Relaxed surfaces of AlLiAs2Cs2 (Ibam)

Miller indices refer to the conventional cell with roughly a = 6.3 Å, b = 16.1 Å, c = 6.3 Å. A slab's termination, or an adsorbate's site, needn't be the most stable one. Unless it was free, the lattice is the bulk crystal's, which may come from another functional.

A (010) slab (4 Al, 8 As, 8 Cs and 4 Li atoms), relaxed in r2SCAN+rVV10:
24
Lattice="6.2648 0 0 0 6.3405 0 0 0 30.1506" pbc="T T F"
Cs 3.132 1.702 7.843
Cs 0 4.639 7.843
As 0 1.423 9.501
As 3.132 4.918 9.501
Li 1.566 3.17 10.849
Li 4.699 3.17 10.849
Al 1.566 0 10.852
Al 4.699 0 10.852
As 3.132 1.415 12.211
As 0 4.926 12.211
Cs 0 1.74 13.828
Cs 3.132 4.601 13.828
Cs 3.132 1.431 16.323
Cs 0 4.91 16.323
As 0 1.756 17.94
As 3.132 4.585 17.94
Li 1.566 0 19.301
Li 4.699 0 19.301
Al 1.566 3.17 19.298
Al 4.699 3.17 19.298
As 3.132 1.747 20.65
As 0 4.593 20.65
Cs 0 1.469 22.307
Cs 3.132 4.872 22.307

A (010) slab (6 Al, 12 As, 12 Cs and 6 Li atoms), relaxed in r2SCAN+rVV10 with the first 12 atoms held:
36
Lattice="6.2648 0 0 0 6.3405 0 0 0 38.2207" pbc="T T F"
Cs 3.132 1.429 16.26
Cs 0 4.911 16.26
As 0 1.748 17.789
As 3.132 4.592 17.789
Li 1.566 0 19.11
Li 4.699 0 19.11
Al 1.566 3.17 19.11
Al 4.699 3.17 19.11
As 3.132 1.748 20.431
As 0 4.592 20.431
Cs 0 1.429 21.961
Cs 3.132 4.911 21.961
Cs 3.132 1.701 7.762
Cs 0 4.64 7.762
As 0 1.423 9.417
As 3.132 4.917 9.417
Al 1.566 0 10.768
Al 4.699 0 10.768
Li 1.566 3.17 10.764
Li 4.699 3.17 10.764
As 3.132 1.415 12.125
As 0 4.925 12.125
Cs 0 1.738 13.737
Cs 3.132 4.602 13.737
Cs 3.132 1.738 24.484
Cs 0 4.602 24.484
As 0 1.415 26.095
As 3.132 4.925 26.095
Al 1.566 0 27.453
Al 4.699 0 27.453
Li 1.566 3.17 27.457
Li 4.699 3.17 27.457
As 3.132 1.423 28.803
As 0 4.917 28.803
Cs 0 1.701 30.459
Cs 3.132 4.64 30.459
